Relaxed surfaces of Hg2AlLiNi4O8 (P2/m)

Miller indices refer to the conventional cell with roughly a = 5.2 Å, b = 3.0 Å, c = 10.7 Å, beta = 90.3°. A slab's termination, or an adsorbate's site, needn't be the most stable one. Unless it was free, the lattice is the bulk crystal's, which may come from another functional.

A (101) slab (4 Al, 8 Hg, 4 Li, 16 Ni and 32 O atoms, net moment 0.1 μB), relaxed in r2SCAN+U with the first 32 atoms held:
64
Lattice="3.0093 0 0 0 11.8948 0 0 0 32.5437" pbc="T T F"
O 0 6.248 11.771
Ni 1.505 7.572 12.156
O 0 8.979 12.295
Hg 0 4.513 12.766
Li 1.505 10.461 12.766
O 0 0.048 13.236
Ni 1.505 1.455 13.375
O 0 2.779 13.76
O 1.505 7.413 14.16
Ni 0 8.724 14.446
O 1.505 10.288 14.841
Hg 1.505 5.642 15.116
Al 0 11.589 15.116
O 1.505 0.996 15.391
Ni 0 2.559 15.786
O 1.505 3.871 16.072
O 0 8.504 16.472
Ni 1.505 9.828 16.857
O 0 11.236 16.996
Li 1.505 0.823 17.467
Hg 0 6.77 17.467
O 0 2.304 17.937
Ni 1.505 3.712 18.076
O 0 5.036 18.461
O 1.505 9.669 18.861
Ni 0 10.981 19.147
O 1.505 0.649 19.542
Al 0 1.951 19.817
Hg 1.505 7.898 19.817
O 1.505 3.252 20.092
Ni 0 4.816 20.487
O 1.505 6.127 20.773
O 0 4.143 7.018
Ni 1.505 5.375 7.488
Hg 0 2.296 7.776
O 0 6.678 7.788
Li 1.505 8.219 8.117
O 0 9.731 8.627
Ni 1.505 11.05 8.675
O 0 0.513 8.762
O 1.505 5.109 9.487
Ni 0 6.427 9.77
O 1.505 8.06 10.178
Hg 1.505 3.31 10.344
Al 0 9.318 10.433
O 1.505 10.692 10.701
Ni 0 0.281 11.015
O 1.505 1.565 11.324
O 0 10.771 21.225
Ni 1.505 0.169 21.615
O 0 1.591 21.724
Li 1.505 3.018 22.065
Hg 0 9.069 22.277
O 0 4.541 22.521
Ni 1.505 5.98 22.75
O 0 7.265 23.183
O 1.505 0.072 23.766
Ni 0 1.366 23.795
O 1.505 2.884 24.233
Al 0 4.149 24.264
O 1.505 5.328 24.775
Hg 1.505 10.116 24.855
Ni 0 7.074 25.15
O 1.505 8.188 25.664

A (110) slab (8 Al, 16 Hg, 8 Li, 32 Ni and 64 O atoms), relaxed in r2SCAN+U:
128
Lattice="12.0411 0 0 6.0786 10.7233 0 0 0 23.8165" pbc="T T F"
O 5.874 6.046 6.783
O 11.894 6.046 6.783
O 8.946 8.374 6.943
O 14.966 8.374 6.943
Ni 7.297 7.382 7.045
Ni 13.318 7.382 7.044
Ni 4.507 7.28 7.217
Ni 10.528 7.279 7.217
O 7.819 4.086 7.518
O 13.839 4.086 7.518
Hg 9.093 10.294 7.552
Hg 15.113 10.294 7.552
O 5.908 8.629 7.672
O 11.928 8.629 7.671
Hg 6.053 10.642 7.749
Hg 12.074 10.642 7.749
O 6.147 1.844 8.13
O 12.168 1.844 8.13
Al 6.565 5.089 8.111
Al 12.586 5.089 8.112
O 3.23 1.357 8.425
O 9.25 1.356 8.425
Li 3.074 5.083 8.37
Li 9.095 5.083 8.37
Ni 1.801 2.705 8.841
Ni 7.822 2.706 8.841
O 7.472 6.496 8.845
O 13.493 6.496 8.845
Ni 4.658 2.718 9.044
Ni 10.679 2.718 9.044
O 4.348 6.429 9.041
O 10.368 6.429 9.041
O 5.921 4.294 9.649
O 11.942 4.294 9.649
Ni 5.929 7.663 9.618
Ni 11.949 7.663 9.618
Ni 8.911 7.571 9.74
Ni 14.931 7.571 9.74
O 3.313 4.059 9.902
O 9.333 4.058 9.902
O 7.437 8.711 10.414
O 10.417 8.734 10.367
O 13.458 8.711 10.414
O 16.437 8.735 10.367
Hg 7.584 10.708 10.54
Hg 13.604 10.708 10.54
Al 4.561 5.304 10.593
Al 10.581 5.304 10.593
Hg 10.589 10.711 10.552
Hg 16.61 10.711 10.552
O 1.629 1.97 10.73
O 7.65 1.97 10.73
Li 7.571 5.279 10.735
Li 13.592 5.279 10.735
O 4.716 1.951 10.864
O 10.736 1.951 10.864
O 5.875 6.506 11.339
O 11.896 6.506 11.339
O 9.054 6.399 11.507
O 15.074 6.399 11.507
Ni 3.136 2.987 11.607
Ni 6.214 3.03 11.613
Ni 9.156 2.987 11.607
Ni 12.234 3.03 11.613
Ni 7.394 7.717 12.204
Ni 13.414 7.718 12.204
Ni 4.451 7.761 12.21
Ni 10.472 7.761 12.21
O 4.554 4.349 12.309
O 10.574 4.349 12.31
O 7.732 4.242 12.478
O 13.753 4.242 12.478
O 8.891 8.796 12.952
O 14.912 8.796 12.952
Li 6.036 5.469 13.081
Li 12.057 5.469 13.081
O 5.958 8.777 13.086
O 11.978 8.777 13.086
Al 9.047 5.443 13.223
Al 15.067 5.443 13.223
Hg 3.018 0.037 13.265
Hg 6.024 0.04 13.277
Hg 9.039 0.037 13.265
Hg 12.045 0.04 13.277
O 3.19 2.013 13.45
O 6.17 2.037 13.402
O 9.211 2.013 13.45
O 12.191 2.037 13.402
O 4.274 6.689 13.915
O 10.295 6.689 13.915
Ni 4.697 3.177 14.076
Ni 10.717 3.177 14.076
Ni 7.679 3.084 14.199
Ni 13.699 3.084 14.199
O 7.686 6.454 14.168
O 13.707 6.454 14.168
O 3.239 4.318 14.775
O 9.26 4.318 14.775
Ni 8.949 8.03 14.772
Ni 14.969 8.03 14.773
O 6.135 4.252 14.971
O 12.156 4.252 14.971
Ni 5.785 8.042 14.976
Ni 11.806 8.042 14.976
Li 4.512 5.665 15.446
Li 10.533 5.665 15.446
O 10.378 9.391 15.391
O 16.398 9.391 15.391
Al 7.042 5.658 15.705
Al 13.063 5.658 15.705
O 7.46 8.903 15.686
O 13.481 8.904 15.686
Hg 1.534 0.105 16.067
Hg 7.555 0.105 16.067
O 1.679 2.119 16.145
O 7.7 2.119 16.145
Hg 4.515 0.454 16.265
Hg 10.535 0.454 16.265
O 5.789 6.662 16.299
O 11.809 6.661 16.299
Ni 3.08 3.468 16.599
Ni 9.1 3.468 16.599
Ni 6.31 3.366 16.772
Ni 12.331 3.366 16.772
O 4.662 2.373 16.874
O 10.682 2.373 16.874
O 7.734 4.701 17.033
O 13.754 4.701 17.033

A (102) slab (6 Al, 12 Hg, 6 Li, 24 Ni and 48 O atoms), relaxed in r2SCAN+U with the first 32 atoms held:
96
Lattice="3.0093 0 0 0 29.8237 0 0 0 24.3087" pbc="T T F"
O 0 9.956 10.82
O 0 24.868 10.82
Ni 1.505 8.578 10.872
Ni 1.505 23.49 10.872
O 0 4.09 11.225
Li 1.505 5.644 11.204
O 0 7.199 11.183
Hg 1.505 13.1 11.204
O 0 19.002 11.225
Li 1.505 20.556 11.204
O 0 22.11 11.183
Hg 1.505 28.012 11.204
Ni 1.505 2.71 11.536
Ni 1.505 17.622 11.536
O 0 1.332 11.589
O 0 16.244 11.589
O 1.505 11.721 12.669
O 1.505 26.632 12.669
Ni 0 10.386 12.812
Ni 0 25.298 12.812
O 1.505 8.778 12.93
O 1.505 23.69 12.93
Hg 0 0 13.079
Al 0 7.456 13.079
Hg 0 14.912 13.079
Al 0 22.368 13.079
O 1.505 6.134 13.229
O 1.505 21.046 13.229
Ni 0 4.526 13.346
Ni 0 19.438 13.346
O 1.505 3.191 13.489
O 1.505 18.103 13.489
Hg 1.505 8.442 6.708
Hg 1.505 23.354 6.708
O 0 6.264 7.074
O 0 21.176 7.074
Ni 1.505 5.034 7.244
Ni 1.505 19.946 7.244
Li 1.505 1.946 7.5
O 0 3.79 7.49
Li 1.505 16.857 7.5
O 0 18.702 7.49
O 0 0.46 7.661
O 0 15.372 7.661
O 0 12.702 7.845
Ni 1.505 14.016 7.841
O 0 27.614 7.845
Ni 1.505 28.928 7.841
O 1.505 8.131 8.986
O 1.505 23.043 8.986
Ni 0 6.809 9.067
Ni 0 21.721 9.067
Hg 0 11.192 9.188
Hg 0 26.104 9.188
O 1.505 5.184 9.25
O 1.505 20.096 9.25
Al 0 3.879 9.38
Al 0 18.791 9.38
O 1.505 2.557 9.461
O 1.505 17.469 9.461
Ni 0 0.902 9.629
Ni 0 15.814 9.629
O 1.505 14.49 9.784
O 1.505 29.402 9.784
O 0 13.544 14.55
O 0 28.456 14.55
Ni 1.505 12.193 14.589
Ni 1.505 27.105 14.589
O 0 10.761 14.828
O 0 25.673 14.828
Li 1.505 9.185 14.889
Li 1.505 24.097 14.889
O 0 7.702 14.957
O 0 22.614 14.957
Hg 1.505 1.966 15.126
Hg 1.505 16.878 15.126
Ni 1.505 6.281 15.287
Ni 1.505 21.193 15.287
O 0 4.991 15.354
O 0 19.903 15.354
Ni 0 14.085 16.43
Ni 0 28.997 16.43
O 1.505 0.433 16.474
O 1.505 15.345 16.474
Al 0 10.954 16.61
Al 0 25.866 16.61
O 1.505 12.268 16.699
O 1.505 27.179 16.699
Ni 0 8.119 16.999
O 1.505 9.758 16.971
Ni 0 23.031 17
O 1.505 24.67 16.971
O 1.505 6.86 17.258
O 1.505 21.772 17.258
Hg 0 4.913 17.72
Hg 0 19.825 17.721

A (010) slab (8 Al, 16 Hg, 8 Li, 32 Ni and 64 O atoms), relaxed in r2SCAN+U with the first 64 atoms held:
128
Lattice="10.4291 0 0 5.2815 10.7233 0 0 0 24.6724" pbc="T T F"
Hg 2.607 0 10.079
Hg 7.822 0 10.079
O 2.702 2.01 10.079
O 7.917 2.01 10.079
Ni 4.441 3.021 10.079
Ni 9.655 3.021 10.079
O 6.059 4.307 10.079
O 11.274 4.307 10.079
Li 2.641 5.362 10.079
Li 7.855 5.362 10.079
O 4.437 6.416 10.079
O 9.652 6.416 10.079
Ni 6.055 7.702 10.079
Ni 11.27 7.702 10.079
O 7.794 8.713 10.079
O 13.008 8.713 10.079
Hg 0 0 11.584
Hg 5.215 0 11.584
O 5.361 1.994 11.584
O 10.575 1.994 11.584
Ni 1.877 3.069 11.584
Ni 7.092 3.069 11.584
O 3.706 4.229 11.584
O 8.921 4.229 11.584
Al 5.248 5.362 11.584
Al 10.463 5.362 11.584
O 6.79 6.494 11.584
O 12.005 6.494 11.584
Ni 8.619 7.654 11.584
Ni 13.834 7.654 11.584
O 5.135 8.729 11.584
O 10.35 8.729 11.584
Hg 2.607 0 13.089
Hg 7.822 0 13.089
O 2.702 2.01 13.089
O 7.917 2.01 13.089
Ni 4.441 3.021 13.089
Ni 9.655 3.021 13.089
O 6.059 4.307 13.089
O 11.274 4.307 13.089
Li 2.641 5.362 13.089
Li 7.855 5.362 13.089
O 4.437 6.416 13.089
O 9.652 6.416 13.089
Ni 6.055 7.702 13.089
Ni 11.27 7.702 13.089
O 7.794 8.713 13.089
O 13.008 8.713 13.089
Hg 0 0 14.593
Hg 5.215 0 14.593
O 5.361 1.994 14.593
O 10.575 1.994 14.593
Ni 1.877 3.069 14.593
Ni 7.092 3.069 14.593
O 3.706 4.229 14.593
O 8.921 4.229 14.593
Al 5.248 5.362 14.593
Al 10.463 5.362 14.593
O 6.79 6.494 14.593
O 12.005 6.494 14.593
Ni 8.619 7.654 14.593
Ni 13.834 7.654 14.593
O 5.135 8.729 14.593
O 10.35 8.729 14.593
Hg 2.607 0 6.806
Hg 7.822 0 6.806
O 2.938 1.973 6.919
O 8.152 1.973 6.919
O 7.558 8.75 6.919
O 12.773 8.75 6.919
Ni 4.566 3.038 7.179
Ni 9.781 3.038 7.179
Ni 5.93 7.686 7.179
Ni 11.144 7.686 7.179
O 6.093 4.242 7.325
O 11.307 4.242 7.325
O 4.403 6.481 7.325
O 9.618 6.481 7.325
Li 2.641 5.362 7.358
Li 7.855 5.362 7.357
Hg 0 0 8.429
Hg 5.215 0 8.429
Ni 1.943 3.009 8.458
Ni 7.158 3.009 8.458
Al 5.248 5.362 8.533
Al 10.463 5.362 8.533
Ni 8.553 7.714 8.458
Ni 13.768 7.714 8.458
O 5.434 1.96 8.563
O 10.649 1.96 8.563
O 3.681 4.18 8.568
O 8.896 4.18 8.568
O 6.815 6.543 8.568
O 12.03 6.543 8.568
O 5.062 8.763 8.563
O 10.276 8.763 8.563
Li 2.641 5.362 15.923
Li 7.855 5.362 15.923
O 2.839 2.008 16.142
O 8.054 2.008 16.142
O 6.133 4.283 16.09
O 11.348 4.284 16.09
O 4.363 6.44 16.09
O 9.577 6.44 16.09
O 7.657 8.715 16.142
O 12.871 8.715 16.142
Ni 4.583 2.937 16.187
Ni 9.798 2.937 16.187
Ni 5.913 7.787 16.187
Ni 11.128 7.787 16.187
Hg 2.607 0 16.278
Hg 7.822 0 16.278
Al 5.248 5.362 17.285
Al 10.463 5.362 17.285
Ni 2.126 3.149 17.517
Ni 7.341 3.149 17.517
Ni 8.37 7.574 17.517
Ni 13.584 7.574 17.517
O 3.859 4.287 17.645
O 9.073 4.287 17.645
O 6.637 6.436 17.645
O 11.852 6.436 17.645
O 5.714 1.972 17.736
O 10.928 1.972 17.736
O 4.782 8.752 17.736
O 9.997 8.752 17.736
Hg 0 0 17.883
Hg 5.215 0 17.883
